Orthorhombic Rb2Cu2Ti2PN3 from first principles

Rb2Cu2Ti2PN3 was modelled from RbCuTiN2 (P-4m2; itself a randomly generated crystal) by replacing 25% of the N by P in an ordered pattern.

PBEsol: plane-wave DFT (Quantum ESPRESSO), gave the structure
rev-vdW-DF2+U: plane-wave DFT (VASP; U = 7 eV on Cu d), at the PBEsol geometry
MACE-MPA-0: machine-learned potential, relaxed for itself

Computing times, on virtual CPUs of a shared server
Method | k-points | One run
PBEsol (Quantum ESPRESSO) | 6×6×6 | 2.7 min on 8 CPUs
rev-vdW-DF2+U (VASP) | 6×6×6 | not given
MACE-MPA-0 | n/a | under 1 s on 1 CPU
One run is the wall time to compute the 10-atom cell from scratch, at fixed geometry with those k-points, plus any analysis of its bands, orbitals and charges, which differs between methods.

A machine-learned potential finds that this structure, once disturbed, distorts and gains at least 38 meV per atom. The formation energy's elemental references include orthorhombic P.

The crystal is orthorhombic (Fmm2). Its primitive cell in POSCAR format:
Rb2Cu2Ti2PN3
1.0
-3.666 3.6567 0
-3.666 -3.6567 0
3.666 0 6.7851
P N Ti Cu Rb
1 3 2 2 2
Direct
0.9007 0.9007 0.3015
0.4479 0.4479 0.3959
0.5728 0.0728 0.6456
0.0728 0.5728 0.6456
0.2786 0.7488 0.5274
0.7488 0.2786 0.5274
0.2427 0.2427 0.4991
0.7564 0.7564 0.4991
0.0249 0.0249 0.9792
0.4543 0.4543 0.9792

Method | Band gap (eV) | Formation energy (eV/atom) | Volume per atom (Å³)
PBEsol | 0.59 | −0.648 | 18.19
rev-vdW-DF2+U | 0.73 | n/a | n/a
MACE-MPA-0 | n/a | −0.546 | 18.93

In PBEsol the gap is indirect; the valence edge is mainly N p and Cu d; the conduction edge is mainly Ti d.

At 0 K, MACE-MPA-0 finds it unstable against strain.